Relaxed structures: Fm-3m K2SnCl6(110) on Pnma Ca2SiO4(100)

1 cell of K2SnCl6(110) on 2 of Ca2SiO4(100), with [1-10] along [010]; the film is strained by +2.7% and −3.5% in the plane and +0.0% along its normal. The learned potential PET-MAD placed the film on the substrate, for up to three pairs of terminations. DFT then relaxed up to 6 Å on each side of the interface, with the rest of the substrate held and the rest of the film rigid, and the same atoms of each slab alone.

The interface (32 Ca, 36 Cl, 12 K, 64 O, 16 Si and 6 Sn atoms), relaxed in r2SCAN+rVV10:
166
Lattice="0 6.7451 0 -10.1446 0 0 0 0 56" pbc="T T F"
Ca -7.854 5.062 6.573
Ca -2.782 5.062 6.573
O -8.616 0.314 6.93
O -3.544 0.314 6.93
O -8.613 3.062 6.932
O -3.54 3.062 6.932
Si -8.037 1.687 7.629
Si -2.964 1.687 7.629
O -6.439 1.685 7.83
O -1.367 1.685 7.83
O -6.551 5.06 8.265
O -1.479 5.06 8.265
Ca -5.129 0.055 8.701
Ca -0.057 0.055 8.701
Ca -5.128 3.319 8.699
Ca -0.056 3.319 8.699
O -8.737 1.686 9.144
O -3.665 1.686 9.144
O -8.87 5.059 9.659
O -3.797 5.059 9.659
Si -7.254 5.059 9.787
Si -2.182 5.059 9.787
O -6.603 3.753 10.52
O -1.531 3.753 10.52
O -6.604 6.364 10.523
O -1.532 6.364 10.523
Ca -7.573 1.687 11.092
Ca -2.501 1.687 11.092
Ca -10.091 5.059 11.789
Ca -5.019 5.059 11.789
O -9.117 0.372 12.419
O -4.044 0.372 12.419
O -9.117 3 12.419
O -4.044 3 12.419
Si -9.779 1.686 13.158
O -6.332 1.686 13.201
Si -4.707 1.686 13.158
O -1.26 1.686 13.201
O -6.099 5.059 13.802
O -1.026 5.059 13.802
Ca -7.609 0 14.24
Ca -2.536 0 14.24
Ca -7.609 3.373 14.24
Ca -2.536 3.373 14.24
O -9.118 1.686 14.677
O -4.046 1.686 14.677
O -8.884 5.059 15.279
Si -5.438 5.059 15.321
O -3.812 5.059 15.279
Si -0.366 5.059 15.321
O -6.1 3.745 16.06
O -1.028 3.745 16.06
O -6.1 6.373 16.06
O -1.028 6.373 16.06
Ca -5.126 1.686 16.69
Ca -0.053 1.686 16.69
Ca -7.662 5.059 17.376
Ca -2.59 5.059 17.376
O -8.636 0.372 18.006
O -3.564 0.372 18.006
O -8.636 3 18.006
O -3.564 3 18.006
Si -7.974 1.686 18.745
Si -2.902 1.686 18.745
O -6.348 1.686 18.787
O -1.276 1.686 18.787
O -6.582 5.059 19.389
O -1.51 5.059 19.389
Ca -5.072 0 19.826
Ca 0 0 19.826
Ca -5.072 3.373 19.826
Ca 0 3.373 19.826
O -8.635 1.686 20.264
O -3.563 1.686 20.264
O -8.869 5.059 20.865
Si -7.243 5.059 20.908
O -3.796 5.059 20.865
Si -2.17 5.059 20.908
O -6.581 3.745 21.647
O -1.508 3.745 21.647
O -6.581 6.373 21.647
O -1.508 6.373 21.647
Ca -7.555 1.686 22.277
Ca -2.483 1.686 22.277
Ca -10.076 5.056 22.956
Ca -5.046 5.058 22.974
O -9.113 0.374 23.565
O -4.091 0.383 23.55
O -9.109 2.997 23.57
O -4.093 2.987 23.554
Si -9.779 1.685 24.283
Si -4.726 1.683 24.314
O -1.256 1.688 24.348
O -6.341 1.682 24.489
O -6.238 5.055 24.924
O -1.098 5.054 24.903
Ca -2.566 3.405 25.316
Ca -2.558 6.711 25.309
Ca -7.677 3.405 25.46
Ca -7.681 6.703 25.454
O -9.142 1.681 25.819
O -3.985 1.681 25.816
O -3.841 5.066 26.098
O -8.994 5.054 26.287
Si -5.421 5.06 26.363
Si -0.456 5.053 26.427
O -5.929 3.725 27.164
O -1.076 3.714 27.165
O -5.952 6.387 27.165
O -1.078 6.392 27.164
Ca -5.297 1.68 27.54
Ca -0.282 1.678 27.571
Cl -8.472 3.332 28.786
Cl -8.543 6.714 28.904
K -6.041 5.046 29.65
K -1.192 5.05 29.613
Cl -5.857 1.635 30.329
Cl -0.737 1.76 30.532
Sn -8.377 1.712 30.583
Cl -3.395 3.377 32.044
Cl -3.32 0.01 32.063
Cl -8.191 3.484 32.155
Cl -8.299 0.09 32.309
Cl -0.858 5.026 33.776
Sn -3.296 5.055 33.804
K -5.77 1.703 33.924
K -0.785 1.671 33.938
Cl -5.726 5.082 33.937
Cl -3.263 0.001 35.562
Cl -8.332 3.377 35.593
Cl -3.258 3.353 35.559
Cl -8.33 6.73 35.589
Sn -8.332 1.679 37.324
Cl -5.875 1.678 37.325
Cl -0.643 1.682 37.323
K -5.778 5.052 37.324
K -0.741 5.054 37.324
Cl -3.26 0.004 39.088
Cl -8.335 3.373 39.057
Cl -3.258 3.357 39.083
Cl -8.33 6.726 39.054
K -5.814 1.682 40.819
K -0.705 1.68 40.819
Cl -5.715 5.055 40.818
Sn -3.259 5.051 40.819
Cl -0.803 5.05 40.82
Cl -3.258 3.353 42.549
Cl -3.263 0.001 42.552
Cl -8.332 3.377 42.583
Cl -8.33 6.73 42.578
Sn -8.329 1.677 44.311
Cl -5.873 1.685 44.286
Cl -0.641 1.674 44.284
K -5.733 5.054 44.297
K -0.79 5.053 44.302
Cl -3.255 3.387 46.013
Cl -3.26 6.725 46.022
Cl -8.34 3.359 46.067
Cl -8.329 6.738 46.062
K -5.548 1.683 47.558
K -0.974 1.685 47.564
Cl -5.715 5.048 47.71
Cl -0.801 5.057 47.728
Sn -3.261 5.051 47.831
Cl -3.27 0.047 49.471
Cl -3.261 3.298 49.459

The strained slab of Fm-3m K2SnCl6(110) alone (36 Cl, 12 K and 6 Sn atoms), relaxed in r2SCAN+rVV10:
54
Lattice="0 6.7451 0 -10.1446 0 0 0 0 34.56" pbc="T T F"
Cl -8.355 3.402 6.881
Cl -8.373 6.637 6.936
Sn -8.349 1.675 8.535
Cl -5.895 1.664 8.636
Cl -0.658 1.688 8.679
K -6.073 5.057 8.81
K -0.469 5.055 8.817
Cl -8.329 3.366 10.336
Cl -3.29 3.367 10.304
Cl -3.279 6.737 10.31
Cl -8.342 0.028 10.375
K -5.866 1.681 12.053
K -0.679 1.677 12.068
Sn -3.277 5.048 12.054
Cl -0.822 5.045 12.078
Cl -5.73 5.051 12.092
Cl -3.269 3.349 13.787
Cl -8.343 3.373 13.821
Cl -8.341 6.726 13.816
Cl -3.274 6.742 13.79
Sn -8.343 1.675 15.552
Cl -5.886 1.674 15.553
Cl -0.654 1.679 15.551
K -5.789 5.049 15.552
K -0.753 5.051 15.551
Cl -3.271 0 17.316
Cl -8.346 3.37 17.285
Cl -3.269 3.353 17.311
Cl -8.341 6.722 17.282
K -5.825 1.678 19.046
K -0.717 1.676 19.047
Sn -3.27 5.048 19.047
Cl -0.814 5.047 19.048
Cl -5.726 5.051 19.046
Cl -3.269 3.349 20.776
Cl -8.343 3.373 20.811
Cl -8.341 6.726 20.806
Cl -3.274 6.742 20.78
Sn -8.341 1.674 22.539
Cl -5.884 1.681 22.514
Cl -0.652 1.67 22.512
K -0.801 5.05 22.53
K -5.745 5.05 22.525
Cl -3.266 3.383 24.241
Cl -3.272 6.722 24.25
Cl -8.351 3.356 24.295
Cl -8.34 6.734 24.29
K -5.559 1.679 25.786
K -0.985 1.682 25.791
Cl -5.727 5.044 25.938
Cl -0.812 5.053 25.956
Sn -3.272 5.048 26.059
Cl -3.281 0.043 27.699
Cl -3.272 3.295 27.687
